Relaxed crystal structures

CeO2 (Fm-3m), relaxed in r2SCAN+rVV10:
{"group": "Fm-3m", "cell": {"a": 5.422}, "sites": [["Ce", "4a", 0, 0, 0], ["O", "8c", 0.25, 0.25, 0.25]]}

CeGeO4 (I41/amd), relaxed in r2SCAN+rVV10:
{"group": "I4_1/amd", "origin": 2, "cell": {"a": 7.061, "c": 6.485}, "sites": [["Ce", "4a", 0, 0.75, 0.125], ["Ge", "4b", 0, 0.25, 0.375], ["O", "16h", 0, 0.0647, 0.1955]]}

CeTiO4 (P4/nbm), relaxed in r2SCAN+rVV10:
{"group": "P4/nbm", "origin": 1, "cell": {"a": 5.368, "c": 4.986}, "sites": [["Ce", "2a", 0, 0, 0], ["Ti", "2d", 0, 0.5, 0.5], ["O", "8m", 0.1848, 0.6848, 0.2563]]}

CeThO4 (P4/mmm), relaxed in r2SCAN+D4:
{"group": "P4/mmm", "cell": {"a": 3.898, "c": 5.511}, "sites": [["Ce", "1a", 0, 0, 0], ["Th", "1d", 0.5, 0.5, 0.5], ["O", "4i", 0, 0.5, 0.2455]]}

CeSiO4 (Cmcm), relaxed in r2SCAN+rVV10:
{"group": "Cmcm", "cell": {"a": 6.94, "b": 6.223, "c": 6.936}, "sites": [["Ce", "4c", 0, 0.6307, 0.25], ["Si", "4c", 0, 0.1356, 0.25], ["O", "8g", 0.1861, 0.9798, 0.25], ["O", "8f", 0, 0.2999, 0.0661]]}
